Relaxed surfaces of Sc3CaO5 (Cmcm)

Miller indices refer to the conventional cell with roughly a = 3.1 Å, b = 10.2 Å, c = 13.2 Å. A slab's termination, or an adsorbate's site, needn't be the most stable one. Unless it was free, the lattice is the bulk crystal's, which may come from another functional.

A (130) slab (10 Ca, 50 O and 30 Sc atoms), relaxed in r2SCAN:
90
Lattice="6.9604 0 0 0 13.1822 0 0 0 26.4016" pbc="T T F"
O 1.307 3.296 7.556
Ca 5.934 3.296 7.587
O 4.08 1.823 8.029
O 4.08 4.768 8.029
Sc 2.016 1.505 8.171
Sc 2.016 5.087 8.171
O 0.039 0.599 8.481
O 0.039 5.993 8.481
Sc 4.824 0.06 8.653
Sc 4.824 6.532 8.653
O 2.724 7.132 8.795
O 2.724 12.642 8.795
Sc 0.772 8.009 9.037
Sc 0.772 11.765 9.037
Ca 3.861 9.887 9.214
O 5.612 8.344 9.304
O 5.612 11.429 9.304
O 1.513 9.887 9.462
O 6.228 3.296 9.834
Ca 3.931 3.296 9.891
O 2.016 1.842 10.227
O 2.016 4.75 10.227
Sc 6.872 1.475 10.415
Sc 6.872 5.116 10.415
O 4.907 0.639 10.717
O 4.907 5.952 10.717
Sc 2.799 6.6 10.896
Sc 2.799 13.173 10.896
O 0.687 7.241 11.06
O 0.687 12.532 11.06
Sc 5.659 8.098 11.362
Sc 5.659 11.675 11.362
O 3.578 8.405 11.564
O 3.578 11.369 11.564
Ca 1.736 9.887 11.811
O 6.374 9.887 11.928
Ca 1.831 3.296 12.192
O 4.149 3.296 12.172
O 6.928 1.818 12.552
O 6.928 4.773 12.552
Sc 4.818 1.473 12.706
Sc 4.818 5.118 12.706
O 2.845 0.62 13.044
O 2.845 5.971 13.044
Sc 0.737 0 13.201
Sc 0.737 6.591 13.201
O 5.589 7.212 13.358
O 5.589 12.562 13.358
Sc 3.616 8.065 13.695
Sc 3.616 11.709 13.695
O 1.505 8.409 13.85
O 1.505 11.364 13.85
O 4.285 9.887 14.229
Ca 6.603 9.887 14.21
O 2.06 3.296 14.473
Ca 6.698 3.296 14.59
O 4.856 1.814 14.838
O 4.856 4.777 14.838
Sc 2.775 1.507 15.039
Sc 2.775 5.084 15.039
O 0.787 0.65 15.342
O 0.787 5.941 15.342
Sc 5.635 0.009 15.506
Sc 5.635 6.582 15.506
O 3.527 7.23 15.685
O 3.527 12.543 15.685
Sc 1.562 8.066 15.987
Sc 1.562 11.707 15.987
O 6.418 8.433 16.174
O 6.418 11.341 16.174
Ca 4.503 9.887 16.51
O 2.205 9.887 16.568
O 6.92 3.296 16.939
O 2.822 1.753 17.097
O 2.822 4.838 17.097
Ca 4.573 3.296 17.188
Sc 0.701 1.417 17.365
Sc 0.701 5.174 17.365
O 5.71 0.541 17.606
O 5.71 6.05 17.606
Sc 3.61 6.651 17.749
Sc 3.61 13.123 17.749
O 1.434 7.19 17.921
O 1.434 12.584 17.921
Sc 6.418 8.096 18.231
Sc 6.418 11.678 18.231
O 4.354 8.414 18.373
O 4.354 11.359 18.373
O 0.166 9.887 18.846
Ca 2.499 9.887 18.814

A (131) slab (10 Ca, 50 O and 30 Sc atoms), relaxed in r2SCAN with the first 32 atoms held:
90
Lattice="6.9604 0 0 2.0746 13.3826 0 0 0 26.0216" pbc="T T F"
O 1.492 6.978 11.049
Sc 4.821 13.33 10.964
O 2.857 12.424 11.129
Sc 7.697 11.792 11.202
O 5.577 11.159 11.274
O 4.867 3.223 11.354
Sc 3.613 10.254 11.44
Sc 2.747 3.536 11.592
O 8.453 9.879 11.557
O 4.254 8.36 11.694
Ca 6.561 8.362 11.682
O 0.782 4.331 12.055
Sc 5.623 4.901 12.338
O 3.503 5.472 12.621
Ca 4.684 1.441 12.994
O 6.991 1.443 12.982
Sc 1.538 6.267 13.084
O 4.867 13.307 13.119
Sc 2.747 12.932 13.236
O 6.378 6.58 13.321
O 7.742 12.027 13.402
O 3.503 10.761 13.546
Sc 5.623 11.394 13.474
O 2.792 2.825 13.627
Sc 1.538 9.856 13.712
O 6.378 9.481 13.829
Sc 0.672 3.138 13.864
O 2.179 7.962 13.966
Ca 4.486 7.964 13.955
O 5.668 3.933 14.328
Sc 3.548 4.504 14.61
O 1.428 5.074 14.893
O 4.728 5.319 7.717
Sc 2.802 5.905 7.986
O 7.781 6.486 8.281
O 4.124 2.151 8.409
Ca 1.795 2.064 8.468
Sc 5.742 6.966 8.537
Sc 4.843 0.305 8.742
O 6.892 0.654 8.679
O 3.559 7.423 8.884
O 4.906 12.807 8.92
O 7.612 11.593 9.049
Sc 2.745 12.186 9.002
Sc 4.918 3.846 9.107
O 6.941 3.555 9.207
Ca 1.687 8.778 9.23
Sc 5.637 10.691 9.166
O 6.333 8.817 9.313
O 3.545 10.33 9.368
O 2.843 4.745 9.727
Sc 7.657 5.276 10.045
O 5.615 5.952 10.383
O 2.104 1.846 10.707
O 4.839 0.332 10.835
Ca 6.747 1.85 10.751
Sc 3.608 6.684 10.835
O 4.898 1.058 15.259
Ca 2.571 1.055 15.361
Sc 6.418 5.863 15.357
O 2.769 12.906 15.399
Sc 7.638 12.588 15.523
O 4.328 6.164 15.608
Sc 3.537 11.001 15.745
O 5.662 11.642 15.681
O 8.403 10.315 15.811
O 0.733 2.46 15.908
Sc 6.434 9.443 15.97
O 4.321 9.057 16.095
Sc 5.632 2.783 16.197
Ca 2.394 7.572 16.183
O 7.058 7.561 16.238
O 3.59 3.441 16.592
Sc 1.459 4.135 17.009
O 6.328 4.752 17.105
O 7.673 12.411 17.614
O 2.747 0.516 17.661
Sc 4.286 5.527 17.68
O 2.255 5.845 17.674
Sc 5.571 11.989 17.769
Ca 0.383 0.576 17.857
Sc 8.477 10.526 17.923
O 3.605 11.132 17.916
O 5.59 1.977 18.029
O 6.295 9.973 18.031
Sc 4.304 9.03 18.177
Sc 3.689 2.121 18.31
O 2.251 8.689 18.281
Ca 7.351 7.123 18.45
O 5.019 7.176 18.514

A (132) slab (10 Ca, 50 O and 30 Sc atoms), relaxed in r2SCAN:
90
Lattice="6.9604 0 0 -2.8113 13.9665 0 0 0 26.1682" pbc="T T F"
Sc 5.572 6.07 7.674
O 3.662 6.214 7.935
Ca 1.86 7.51 8.37
O -0.532 7.644 8.486
O 2.672 3.476 8.617
O 2.021 0.35 8.771
Ca 6.655 0.356 8.828
Sc 0.805 4.088 8.768
O 3.561 9.08 8.816
Sc -1.301 9.509 8.797
O 0.652 10.396 8.752
O -2.042 11.544 8.838
O 2.005 12.845 8.799
Sc 2.74 10.974 8.881
Sc -0.047 12.477 8.861
O 5.707 4.724 9.271
Sc 3.59 5.09 9.594
O 4.876 1.612 9.818
Sc 2.842 1.877 9.763
O 1.498 5.499 9.988
O 0.731 2.698 10.484
Ca -0.39 6.712 10.714
O 4.259 6.722 10.82
Sc 5.588 3.191 10.867
O 1.502 8.241 10.928
Sc 3.588 8.562 10.868
O -1.388 9.519 10.88
Sc 0.736 10.17 10.933
O -0.053 12.14 10.909
O 2.837 10.857 10.98
Sc -2.158 11.752 10.983
O 4.169 13.649 10.979
Ca 1.872 13.639 11.075
O 3.549 3.759 11.356
O 2.747 0.959 11.807
Sc 1.544 4.386 11.85
Sc 0.686 1.205 12.119
O -0.559 4.647 12.196
O 5.675 1.893 12.718
Ca 4.488 5.878 12.907
O 2.178 5.932 12.97
Sc 1.536 7.832 13.047
O 3.507 8.769 13.021
Sc 3.548 2.41 13.084
O -0.58 7.455 13.086
Sc -1.338 9.393 13.084
O 0.777 10.018 13.148
Sc 2.748 10.954 13.122
O -2.096 11.331 13.082
O 2.106 12.854 13.199
Ca -0.204 12.908 13.261
O 1.421 2.927 13.451
O 0.695 0.173 13.972
Sc -0.551 3.615 14.049
Sc 5.552 0.434 14.318
O 4.349 3.861 14.361
O 3.547 1.06 14.812
Ca 2.413 5.148 15.093
O 0.116 5.138 15.189
Sc -0.518 7.035 15.185
O 1.447 7.929 15.188
Sc 3.548 8.616 15.235
O 2.783 10.545 15.24
Sc 1.507 1.628 15.301
O 4.337 6.646 15.259
O -1.287 9.268 15.289
Sc 0.697 10.224 15.3
O 0.026 12.065 15.349
Ca -2.286 12.075 15.454
O 6.365 2.122 15.684
O 2.787 13.287 16.18
O 2.219 3.208 16.35
Sc 4.253 2.943 16.406
Sc 0.695 13.696 16.574
O 1.389 0.095 16.897
Ca 0.441 4.463 17.34
Sc 4.332 6.309 17.307
O -0.634 7.242 17.33
Sc 1.545 7.812 17.287
Sc 6.291 0.732 17.401
O 5.075 4.47 17.397
O 2.28 5.942 17.37
O 3.633 8.39 17.417
Sc -1.375 9.277 17.371
O 0.723 9.707 17.352
O 4.424 1.344 17.551
O -2.144 11.143 17.682
Ca 2.425 11.276 17.798
O 0.623 12.572 18.233
Sc -1.287 12.716 18.494

A (012) slab (8 Ca, 40 O and 24 Sc atoms), relaxed in r2SCAN:
72
Lattice="3.1027 0 0 0 24.5433 0 0 0 25.9541" pbc="T T F"
O 0 20.805 7.763
O 0 1.964 8.021
O 1.551 23.656 7.976
O 0 5.314 8.203
Ca 1.551 3.382 8.501
Sc 0 0.19 8.639
Sc 1.551 21.756 8.57
Sc 1.551 6.514 8.67
O 0 8.124 8.678
Sc 0 19.009 8.655
Sc 1.551 9.585 8.914
Ca 1.551 15.86 8.959
Sc 1.551 12.586 9.05
O 0 11.101 9.178
O 0 14.057 9.389
O 0 17.22 9.846
O 1.551 19.851 9.785
O 0 22.54 10.176
O 1.551 0.705 10.349
O 0 3.544 10.661
O 1.551 6.28 10.666
O 1.551 9.479 10.935
O 1.551 12.41 11.296
Sc 0 10.886 11.424
Sc 1.551 23.312 11.403
Sc 0 1.637 11.503
Ca 0 7.694 11.577
Sc 0 13.951 11.56
Ca 0 20.248 11.563
Sc 1.551 4.528 11.658
O 1.551 15.498 11.815
Sc 0 17.036 11.808
O 1.551 18.409 12.33
O 0 24.324 12.521
O 1.551 21.612 12.57
O 1.551 2.515 12.848
O 0 5.154 13.106
O 1.551 7.888 13.433
O 0 10.6 13.384
O 0 13.803 13.624
Sc 1.551 15.176 14.146
O 0 16.713 14.139
Sc 0 3.14 14.297
Ca 1.551 11.964 14.391
Sc 1.551 18.26 14.394
Ca 1.551 24.518 14.377
Sc 1.551 6.032 14.451
Sc 1.551 21.326 14.53
Sc 0 8.9 14.551
O 0 19.802 14.658
O 0 22.733 15.019
O 0 1.388 15.288
O 1.551 4.124 15.294
O 0 6.963 15.605
O 1.551 9.672 15.778
O 1.551 14.992 16.108
O 0 12.361 16.169
O 1.551 18.154 16.566
O 1.551 21.111 16.776
Sc 0 19.626 16.904
Ca 0 16.352 16.995
Sc 0 22.627 17.04
Sc 0 1.154 17.285
Sc 1.551 7.478 17.315
Sc 1.551 13.203 17.3
O 1.551 24.087 17.276
Sc 0 10.456 17.384
Ca 0 4.287 17.453
O 1.551 2.355 17.751
O 1.551 5.705 17.933
O 0 8.556 17.978
O 1.551 11.407 18.191
